Relaxed point defects in LiAgO4Ga2 (P63/mmc)

Each is one defect in a periodic cell, named by the atoms that it adds and removes. Nearby atoms may have rearranged, and its site needn't be the most stable one. Unless it was free, the lattice is the bulk crystal's, which may come from another functional.

Zn in place of one Ga atom (Ag18Ga35Li18O72Zn, charge -1), relaxed in r2SCAN:
144
Lattice="8.8385 0 0 4.4193 7.6544 0 0 0 22.0345" pbc="T T T"
Li 5.895 0.002 0.039
Li 4.416 2.548 0.044
Li 7.365 2.55 0.045
Li 2.951 5.094 0.035
Li 5.893 5.108 0.044
Li 8.834 5.103 0.037
Li 0.02 0.02 0.075
Li 2.909 0.025 0.075
Li 1.46 2.528 0.075
O 3.024 1.746 1.276
O 5.896 1.706 1.316
O 8.765 1.748 1.276
O 4.425 4.254 1.315
O 7.365 4.253 1.315
O 10.315 4.26 1.29
O 5.897 6.72 1.276
O 8.848 6.804 1.291
O 11.783 6.805 1.292
Zn 1.474 0.852 2.427
Ga 4.407 0.854 2.389
Ga 7.383 0.857 2.391
Ga 2.943 3.39 2.388
Ga 5.893 3.404 2.393
Ga 8.844 3.391 2.391
Ga 4.432 5.966 2.388
Ga 7.358 5.965 2.388
Ga 10.313 5.955 2.382
O 5.894 0.001 3.393
O 4.426 2.556 3.42
O 7.358 2.557 3.421
O 10.312 2.641 3.437
O 2.947 5.103 3.392
O 5.893 5.095 3.42
O 8.839 5.104 3.393
O 7.441 7.61 3.438
O 13.183 7.61 3.439
Ag 4.413 2.546 5.501
Ag 7.36 2.548 5.503
Ag 10.306 2.559 5.499
Ag 5.887 5.098 5.502
Ag 8.835 5.101 5.484
Ag 11.781 5.1 5.484
Ag 7.37 7.644 5.5
Ag 13.247 7.644 5.501
Ag 10.308 7.652 5.484
O 1.471 2.547 7.612
O 4.418 2.55 7.613
O 7.363 2.55 7.615
O 2.945 5.1 7.606
O 5.891 5.1 7.614
O 8.836 5.1 7.607
O 4.419 7.653 7.614
O 7.362 7.653 7.612
O 10.31 7.653 7.606
Ga 4.419 0.849 8.613
Ga 7.364 0.849 8.613
Ga 1.473 0.85 8.615
Ga 2.945 3.401 8.613
Ga 5.891 3.401 8.618
Ga 8.839 3.402 8.613
Ga 4.418 5.951 8.613
Ga 7.366 5.952 8.613
Ga 10.311 5.952 8.607
O 2.948 1.702 9.705
O 5.893 1.701 9.706
O 8.84 1.702 9.705
O 4.42 4.253 9.705
O 7.368 4.254 9.705
O 10.313 4.254 9.702
O 5.894 6.804 9.705
O 8.841 6.804 9.702
O 11.785 6.804 9.701
Li 4.417 2.55 11.001
Li 7.366 2.55 11.001
Li 1.473 2.55 11.001
Li 5.892 5.104 11.001
Li 8.839 5.103 10.999
Li 11.783 5.103 11
Li 4.419 7.653 11.001
Li 7.365 7.654 11.001
Li 10.311 7.652 11
O 1.471 0.849 12.333
O 4.417 0.848 12.331
O 7.364 0.848 12.332
O 2.944 3.4 12.331
O 5.891 3.4 12.33
O 8.837 3.4 12.331
O 4.417 5.952 12.331
O 7.363 5.952 12.331
O 10.309 5.951 12.33
Ga 2.946 1.701 13.411
Ga 5.892 1.701 13.409
Ga 8.839 1.701 13.411
Ga 4.419 4.252 13.409
Ga 7.366 4.252 13.409
Ga 10.311 4.252 13.409
Ga 5.893 6.804 13.411
Ga 8.838 6.803 13.41
Ga 11.784 6.803 13.41
O 0.001 0.001 14.423
O 2.948 0.001 14.424
O 5.893 0.001 14.421
O 1.474 2.553 14.423
O 4.421 2.553 14.422
O 7.366 2.553 14.422
O 2.947 5.104 14.42
O 5.894 5.103 14.421
O 8.84 5.104 14.421
Ag 0.008 0.005 16.531
Ag 2.953 0.005 16.531
Ag 5.9 0.004 16.526
Ag 1.481 2.556 16.53
Ag 4.427 2.556 16.527
Ag 7.374 2.556 16.528
Ag 2.954 5.108 16.525
Ag 5.9 5.108 16.527
Ag 8.847 5.108 16.526
O 0.005 0.001 18.62
O 2.946 0.001 18.62
O 1.475 2.548 18.62
O 4.421 2.551 18.615
O 7.369 2.551 18.616
O 2.947 5.104 18.612
O 5.895 5.102 18.615
O 8.842 5.103 18.613
O 10.314 7.652 18.614
Ga 5.893 1.699 19.643
Ga 4.42 4.251 19.642
Ga 7.367 4.251 19.644
Ga 10.312 4.251 19.645
Ga 8.838 6.802 19.647
Ga 11.786 6.802 19.646
Ga 2.948 1.7 19.652
Ga 8.839 1.7 19.652
Ga 5.894 6.801 19.652
O 1.473 0.848 20.713
O 4.422 0.848 20.7
O 7.363 0.846 20.701
O 2.947 3.404 20.699
O 5.892 3.398 20.703
O 8.839 3.402 20.701
O 4.417 5.947 20.699
O 7.367 5.947 20.7
O 10.311 5.951 20.701

Zn in place of one Ga atom (Ag18Ga35Li18O72Zn, charge +1), relaxed in r2SCAN:
144
Lattice="8.8385 0 0 4.4193 7.6544 0 0 0 22.0345" pbc="T T T"
Li 0.013 0.015 0.04
Li 2.917 0.015 0.04
Li 5.894 0.001 0.016
Li 10.293 2.54 0.041
Li 4.42 2.551 0.017
Li 7.361 2.552 0.019
Li 2.949 5.092 0.011
Li 5.892 5.106 0.018
Li 8.834 5.103 0.015
O 3.008 1.736 1.316
O 5.891 1.704 1.341
O 8.772 1.745 1.299
O 4.42 4.251 1.341
O 7.365 4.253 1.343
O 10.317 4.258 1.324
O 5.897 6.725 1.3
O 8.848 6.805 1.325
O 11.785 6.806 1.324
Zn 1.477 0.853 2.398
Ga 4.415 0.853 2.406
Ga 7.383 0.859 2.394
Ga 2.947 3.395 2.405
Ga 5.896 3.405 2.403
Ga 8.846 3.394 2.402
Ga 4.435 5.964 2.392
Ga 7.363 5.964 2.4
Ga 10.315 5.955 2.394
O 5.903 0.002 3.425
O 4.429 2.556 3.444
O 7.364 2.555 3.442
O 2.953 5.11 3.424
O 5.895 5.101 3.441
O 8.845 5.106 3.423
O 10.317 2.623 3.458
O 7.43 7.622 3.458
O 13.216 7.629 3.452
Ag 4.417 2.548 5.506
Ag 7.363 2.543 5.505
Ag 10.309 2.56 5.502
Ag 5.885 5.104 5.504
Ag 8.831 5.098 5.495
Ag 11.778 5.097 5.492
Ag 7.372 7.646 5.502
Ag 13.231 7.637 5.499
Ag 10.304 7.65 5.492
O 2.944 0.001 7.586
O 5.891 0 7.579
O 1.474 2.548 7.585
O 7.366 2.55 7.587
O 4.42 2.551 7.586
O 2.946 5.101 7.578
O 5.893 5.102 7.587
O 8.838 5.101 7.584
O 4.419 7.653 7.584
Ga 1.474 0.85 8.607
Ga 4.419 0.85 8.607
Ga 7.366 0.85 8.606
Ga 2.947 3.401 8.606
Ga 5.894 3.402 8.609
Ga 8.84 3.402 8.607
Ga 4.42 5.953 8.605
Ga 7.367 5.954 8.607
Ga 10.311 5.953 8.602
O 2.949 1.702 9.68
O 5.894 1.7 9.677
O 8.84 1.701 9.679
O 4.419 4.254 9.677
O 7.367 4.253 9.679
O 10.314 4.254 9.676
O 5.893 6.805 9.678
O 8.841 6.805 9.676
O 11.785 6.804 9.673
Li 0.001 -0.001 11.016
Li 2.946 0 11.016
Li 4.418 2.55 11.016
Li 1.474 2.55 11.016
Li 7.366 2.55 11.016
Li 2.945 5.102 11.015
Li 5.892 5.104 11.016
Li 8.839 5.103 11.015
Li 10.311 7.653 11.015
O 1.471 0.848 12.339
O 4.417 0.848 12.338
O 7.364 0.848 12.338
O 2.944 3.399 12.338
O 5.89 3.4 12.337
O 8.837 3.4 12.338
O 4.417 5.951 12.338
O 7.364 5.951 12.338
O 10.309 5.951 12.337
Ga 2.945 1.7 13.418
Ga 5.891 1.7 13.417
Ga 8.838 1.701 13.418
Ga 4.418 4.251 13.416
Ga 7.365 4.252 13.416
Ga 10.311 4.252 13.417
Ga 5.892 6.803 13.418
Ga 8.838 6.803 13.417
Ga 11.783 6.803 13.417
O 0 0 14.436
O 2.947 0 14.437
O 5.893 0 14.435
O 1.473 2.552 14.436
O 4.42 2.552 14.436
O 7.365 2.552 14.435
O 2.947 5.103 14.435
O 5.893 5.103 14.435
O 8.839 5.103 14.435
Ag 0.009 0.005 16.529
Ag 2.954 0.005 16.529
Ag 5.901 0.005 16.526
Ag 1.482 2.556 16.529
Ag 4.428 2.556 16.527
Ag 7.375 2.556 16.527
Ag 2.954 5.108 16.525
Ag 5.901 5.108 16.526
Ag 8.847 5.108 16.525
O 0.001 0 18.61
O 2.943 0 18.611
O 1.472 2.548 18.61
O 4.418 2.55 18.608
O 7.365 2.55 18.608
O 5.892 5.101 18.607
O 8.839 5.102 18.605
O 11.783 5.102 18.604
O 10.31 7.652 18.606
Ga 2.945 1.699 19.642
Ga 5.891 1.698 19.635
Ga 8.837 1.699 19.642
Ga 4.418 4.251 19.634
Ga 7.365 4.251 19.635
Ga 10.31 4.251 19.635
Ga 5.891 6.801 19.641
Ga 8.836 6.802 19.638
Ga 11.783 6.801 19.637
O 1.472 0.847 20.71
O 4.418 0.848 20.701
O 7.361 0.846 20.701
O 2.945 3.402 20.7
O 5.891 3.398 20.704
O 8.837 3.401 20.701
O 4.415 5.947 20.698
O 7.365 5.948 20.699
O 10.309 5.95 20.701
